Relaxed crystal structures

Sr16Zn16BBi32 (P4/mmm), no spin, relaxed in r2SCAN+rVV10:
{"group": "P4/mmm", "cell": {"a": 9.162, "c": 22.46}, "sites": [["Sr", "2g", 0, 0, 0.1266], ["Sr", "2h", 0.5, 0.5, 0.1205], ["Sr", "4i", 0, 0.5, 0.1223], ["Sr", "8r", 0.2503, 0.2503, 0.3816], ["Zn", "8s", 0.2497, 0, 0.2507], ["Zn", "8t", 0.2488, 0.5, 0.2501], ["B", "1a", 0, 0, 0], ["Bi", "2g", 0, 0, 0.3268], ["Bi", "2h", 0.5, 0.5, 0.3251], ["Bi", "4i", 0, 0.5, 0.3262], ["Bi", "4l", 0.2626, 0, 0], ["Bi", "4m", 0.2499, 0, 0.5], ["Bi", "4n", 0.2555, 0.5, 0], ["Bi", "4o", 0.2501, 0.5, 0.5], ["Bi", "8r", 0.2497, 0.2497, 0.1736]]}

SrZnBi2 (I4/mmm), relaxed in revTPSS:
{"group": "I4/mmm", "cell": {"a": 4.588, "c": 21.745}, "sites": [["Sr", "4e", 0, 0, 0.1243], ["Zn", "4d", 0, 0.5, 0.25], ["Bi", "4c", 0, 0.5, 0], ["Bi", "4e", 0, 0, 0.3295]]}
